Relaxed crystal structures

BaHgAsH (P3m1), relaxed in HSE06:
{"group": "P3m1", "cell": {"a": 4.545, "c": 5.187}, "sites": [["Ba", "1a", 0, 0, 0], ["Hg", "1b", "1/3", "2/3", 0.4669], ["As", "1c", "2/3", "1/3", 0.5944], ["H", "1b", "1/3", "2/3", 0.0983]]}

BaGaSnH (P3m1), relaxed in HSE06:
{"group": "P3m1", "cell": {"a": 4.566, "c": 5.351}, "sites": [["Ba", "1a", 0, 0, 0], ["Ga", "1b", "1/3", "2/3", 0.4157], ["Sn", "1c", "2/3", "1/3", 0.5417], ["H", "1b", "1/3", "2/3", 0.0937]]}

BaHgAsH (R3m), relaxed in HSE06:
{"group": "R3m", "cell": {"a": 5.298, "c": 18.675}, "sites": [["Ba", "3a", 0, 0, 0], ["As", "3a", 0, 0, 0.381], ["Hg", "3a", 0, 0, 0.5093], ["H", "3a", 0, 0, 0.5998]]}

BaAuHSe (R3m), relaxed in HSE06:
{"group": "R3m", "cell": {"a": 5.038, "c": 17.654}, "sites": [["Ba", "3a", 0, 0, 0], ["Se", "3a", 0, 0, 0.4071], ["Au", "3a", 0, 0, 0.5436], ["H", "3a", 0, 0, 0.6349]]}

BaAgHTe (P3m1), relaxed in HSE06:
{"group": "P3m1", "cell": {"a": 4.756, "c": 5.16}, "sites": [["Ba", "1a", 0, 0, 0], ["Ag", "1b", "1/3", "2/3", 0.4157], ["Te", "1c", "2/3", "1/3", 0.5587], ["H", "1b", "1/3", "2/3", 0.0605]]}

BaPtHI (R3m), relaxed in HSE06:
{"group": "R3m", "cell": {"a": 4.976, "c": 18.525}, "sites": [["Ba", "3a", 0, 0, 0], ["I", "3a", 0, 0, 0.456], ["Pt", "3a", 0, 0, 0.5965], ["H", "3a", 0, 0, 0.6823]]}

BaSnSbH (R3m), relaxed in HSE06:
{"group": "R3m", "cell": {"a": 4.449, "c": 19.67}, "sites": [["Ba", "3a", 0, 0, 0], ["Sb", "3a", 0, 0, 0.2003], ["Sn", "3a", 0, 0, 0.4638], ["H", "3a", 0, 0, 0.6912]]}

BaHgSbH (P3m1), relaxed in HSE06:
{"group": "P3m1", "cell": {"a": 4.752, "c": 5.294}, "sites": [["Ba", "1a", 0, 0, 0], ["Hg", "1b", "1/3", "2/3", 0.4275], ["Sb", "1c", "2/3", "1/3", 0.5677], ["H", "1b", "1/3", "2/3", 0.0692]]}

BaInGeH (P3m1), relaxed in HSE06:
{"group": "P3m1", "cell": {"a": 4.549, "c": 5.32}, "sites": [["Ba", "1a", 0, 0, 0], ["In", "1b", "1/3", "2/3", 0.466], ["Ge", "1c", "2/3", "1/3", 0.5874], ["H", "1b", "1/3", "2/3", 0.1017]]}

BaTlPbH (P3m1), relaxed in HSE06:
{"group": "P3m1", "cell": {"a": 4.901, "c": 5.483}, "sites": [["Ba", "1a", 0, 0, 0], ["Tl", "1b", "1/3", "2/3", 0.4112], ["Pb", "1c", "2/3", "1/3", 0.57], ["H", "1b", "1/3", "2/3", 0.04]]}

BaInPbH (P3m1), relaxed in HSE06:
{"group": "P3m1", "cell": {"a": 4.854, "c": 5.397}, "sites": [["Ba", "1a", 0, 0, 0], ["In", "1b", "1/3", "2/3", 0.4248], ["Pb", "1c", "2/3", "1/3", 0.5799], ["H", "1b", "1/3", "2/3", 0.0678]]}
